Relaxed structures from a DFT study of PF2 adsorbed on Si-terminated Mo3Si(110)

They can include metastable forms and reference structures, such as a clean host or a free molecule. Learned potentials proposed many of the starting structures, and made any amorphous part.

A slab (F2Mo48PSi24), relaxed in rev-vdW-DF2 with the first 32 atoms held:
75
Lattice="11.9807 0 0 -3.9936 11.2955 0 0 0 22.5" pbc="T T F"
Si 5.99 0 6
Si 9.984 1.412 6
Si 1.997 2.824 6
Si 5.99 4.236 6
Si -1.997 5.648 6
Si 1.997 7.06 6
Si 5.99 8.472 6
Si -1.997 9.884 6
Mo 0.499 0.706 6.865
Mo 3.494 0.706 6.865
Mo -0.499 3.53 6.865
Mo 8.486 3.53 6.865
Mo 4.493 6.354 6.865
Mo 7.488 6.354 6.865
Mo 0.499 9.178 6.865
Mo 3.494 9.178 6.865
Mo 7.987 0.706 7.729
Mo 5.99 2.118 7.729
Mo 3.994 3.53 7.729
Mo 1.997 4.942 7.729
Mo 0 6.354 7.729
Mo -1.997 7.766 7.729
Mo 7.987 9.178 7.729
Mo 5.99 10.589 7.729
Mo 1.498 2.118 8.594
Mo 10.483 2.118 8.594
Mo 6.489 4.942 8.594
Mo 9.485 4.942 8.594
Mo 2.496 7.766 8.594
Mo 5.491 7.766 8.594
Mo -1.498 10.589 8.594
Mo 1.498 10.589 8.594
Si 0.004 0.023 9.446
Si 3.988 1.399 9.441
Si 7.993 2.837 9.441
Si -0.004 4.213 9.446
Si 4.005 5.651 9.438
Si 7.984 7.051 9.426
Si 0.004 8.481 9.425
Si 3.982 9.88 9.438
Mo 9.397 0.65 10.325
Mo 6.534 0.813 10.314
Mo 5.447 3.423 10.314
Mo 2.584 3.586 10.326
Mo 1.439 6.257 10.311
Mo -1.435 6.435 10.317
Mo -2.559 9.096 10.318
Mo 6.548 9.274 10.311
Mo 6.002 6.384 11.132
Mo 1.986 9.147 11.132
Mo 1.998 0.71 11.183
Mo 0 2.118 11.174
Mo 9.984 3.526 11.183
Mo 7.998 4.943 11.153
Mo 3.994 7.766 11.155
Mo -0.01 10.588 11.153
Mo 0.468 4.87 12.114
Mo 3.551 5.014 12.099
Mo 8.442 7.705 12.102
Mo -0.455 7.826 12.102
Mo 4.437 10.518 12.099
Mo 7.52 10.662 12.114
Mo 4.479 1.993 12.271
Mo 7.503 2.243 12.269
Si 5.943 4.274 12.618
Si 2.045 11.258 12.618
Si 9.917 1.347 12.721
Si 2.064 2.889 12.721
Si -1.947 5.713 12.689
Si 1.949 6.988 12.682
Si 6.038 8.543 12.682
Si -2.047 9.819 12.689
P 5.993 2.119 14.184
F 6.092 0.954 15.319
F 5.896 3.283 15.32

A slab (F2Mo48PSi24), relaxed in rev-vdW-DF2 with the first 32 atoms held:
75
Lattice="11.9807 0 0 -3.9936 11.2955 0 0 0 22.5" pbc="T T F"
Si 5.99 0 6
Si 9.984 1.412 6
Si 1.997 2.824 6
Si 5.99 4.236 6
Si -1.997 5.648 6
Si 1.997 7.06 6
Si 5.99 8.472 6
Si -1.997 9.884 6
Mo 0.499 0.706 6.865
Mo 3.494 0.706 6.865
Mo -0.499 3.53 6.865
Mo 8.486 3.53 6.865
Mo 4.493 6.354 6.865
Mo 7.488 6.354 6.865
Mo 0.499 9.178 6.865
Mo 3.494 9.178 6.865
Mo 7.987 0.706 7.729
Mo 5.99 2.118 7.729
Mo 3.994 3.53 7.729
Mo 1.997 4.942 7.729
Mo 0 6.354 7.729
Mo -1.997 7.766 7.729
Mo 7.987 9.178 7.729
Mo 5.99 10.589 7.729
Mo 1.498 2.118 8.594
Mo 10.483 2.118 8.594
Mo 6.489 4.942 8.594
Mo 9.485 4.942 8.594
Mo 2.496 7.766 8.594
Mo 5.491 7.766 8.594
Mo -1.498 10.589 8.594
Mo 1.498 10.589 8.594
Si 0.005 0.011 9.438
Si 3.992 1.391 9.437
Si 7.987 2.824 9.422
Si -0.01 4.222 9.434
Si 4.003 5.657 9.438
Si 7.977 7.046 9.435
Si 0.003 8.476 9.427
Si 3.975 9.875 9.437
Mo 9.418 0.637 10.316
Mo 5.448 3.445 10.316
Mo 2.561 3.612 10.317
Mo 1.436 6.265 10.317
Mo -1.438 6.438 10.32
Mo -2.559 9.089 10.317
Mo 6.545 9.266 10.317
Mo 6.554 0.797 10.377
Mo 1.981 9.14 11.146
Mo -0.03 10.561 11.146
Mo 1.985 0.7 11.16
Mo 0.002 2.122 11.153
Mo 9.983 3.529 11.164
Mo 7.987 4.941 11.164
Mo 5.994 6.356 11.154
Mo 3.992 7.753 11.16
Mo 4.426 2.044 12.061
Mo 0.453 4.873 12.107
Mo 3.545 4.997 12.113
Mo 8.437 7.699 12.107
Mo -0.458 7.824 12.109
Mo 4.445 10.503 12.063
Mo 7.523 10.655 12.113
Mo 7.601 2.277 12.233
Si 9.969 1.35 12.692
Si 2.04 2.885 12.688
Si 5.936 4.198 12.693
Si -1.953 5.71 12.688
Si 1.949 6.975 12.691
Si 6.033 8.533 12.689
Si -2.06 9.81 12.691
Si 1.946 11.222 12.699
P 6.895 1.253 14.242
F 7.808 0.494 15.325
F 5.876 1.848 15.332

A slab (F2Mo48PSi24), relaxed in rev-vdW-DF2 with the first 32 atoms held:
75
Lattice="11.9807 0 0 -3.9936 11.2955 0 0 0 22.5" pbc="T T F"
Si 5.99 0 6
Si 9.984 1.412 6
Si 1.997 2.824 6
Si 5.99 4.236 6
Si -1.997 5.648 6
Si 1.997 7.06 6
Si 5.99 8.472 6
Si -1.997 9.884 6
Mo 0.499 0.706 6.865
Mo 3.494 0.706 6.865
Mo -0.499 3.53 6.865
Mo 8.486 3.53 6.865
Mo 4.493 6.354 6.865
Mo 7.488 6.354 6.865
Mo 0.499 9.178 6.865
Mo 3.494 9.178 6.865
Mo 7.987 0.706 7.729
Mo 5.99 2.118 7.729
Mo 3.994 3.53 7.729
Mo 1.997 4.942 7.729
Mo 0 6.354 7.729
Mo -1.997 7.766 7.729
Mo 7.987 9.178 7.729
Mo 5.99 10.589 7.729
Mo 1.498 2.118 8.594
Mo 10.483 2.118 8.594
Mo 6.489 4.942 8.594
Mo 9.485 4.942 8.594
Mo 2.496 7.766 8.594
Mo 5.491 7.766 8.594
Mo -1.498 10.589 8.594
Mo 1.498 10.589 8.594
Si 0.005 0.014 9.44
Si 3.994 1.416 9.449
Si 7.995 2.832 9.439
Si -0.012 4.225 9.434
Si 4.008 5.658 9.444
Si 7.982 7.052 9.431
Si 0.007 8.485 9.43
Si 3.989 9.869 9.436
Mo 9.413 0.638 10.323
Mo 6.55 0.768 10.293
Mo 2.547 3.617 10.306
Mo 1.433 6.271 10.315
Mo -1.437 6.445 10.317
Mo -2.557 9.097 10.32
Mo 6.552 9.26 10.318
Mo 5.471 3.457 10.366
Mo 8 4.965 11.142
Mo 1.991 0.705 11.16
Mo 0.002 2.122 11.163
Mo 9.99 3.543 11.157
Mo 6.005 6.382 11.158
Mo 3.989 7.765 11.157
Mo 1.989 9.173 11.155
Mo -0.004 10.582 11.158
Mo 4.429 2.012 12.052
Mo 7.598 2.215 12.146
Mo 0.452 4.88 12.105
Mo 3.505 5.01 12.095
Mo 8.443 7.708 12.113
Mo -0.456 7.832 12.104
Mo 4.435 10.506 12.089
Mo 7.528 10.656 12.11
Si 6.055 0.075 12.672
Si 9.944 1.345 12.699
Si 2.046 2.889 12.684
Si -1.954 5.713 12.687
Si 1.946 7.001 12.689
Si 6.032 8.546 12.691
Si -2.046 9.822 12.69
Si 5.894 4.318 12.773
P 7.059 3.137 14.267
F 8.079 3.949 15.199
F 6.203 2.498 15.456
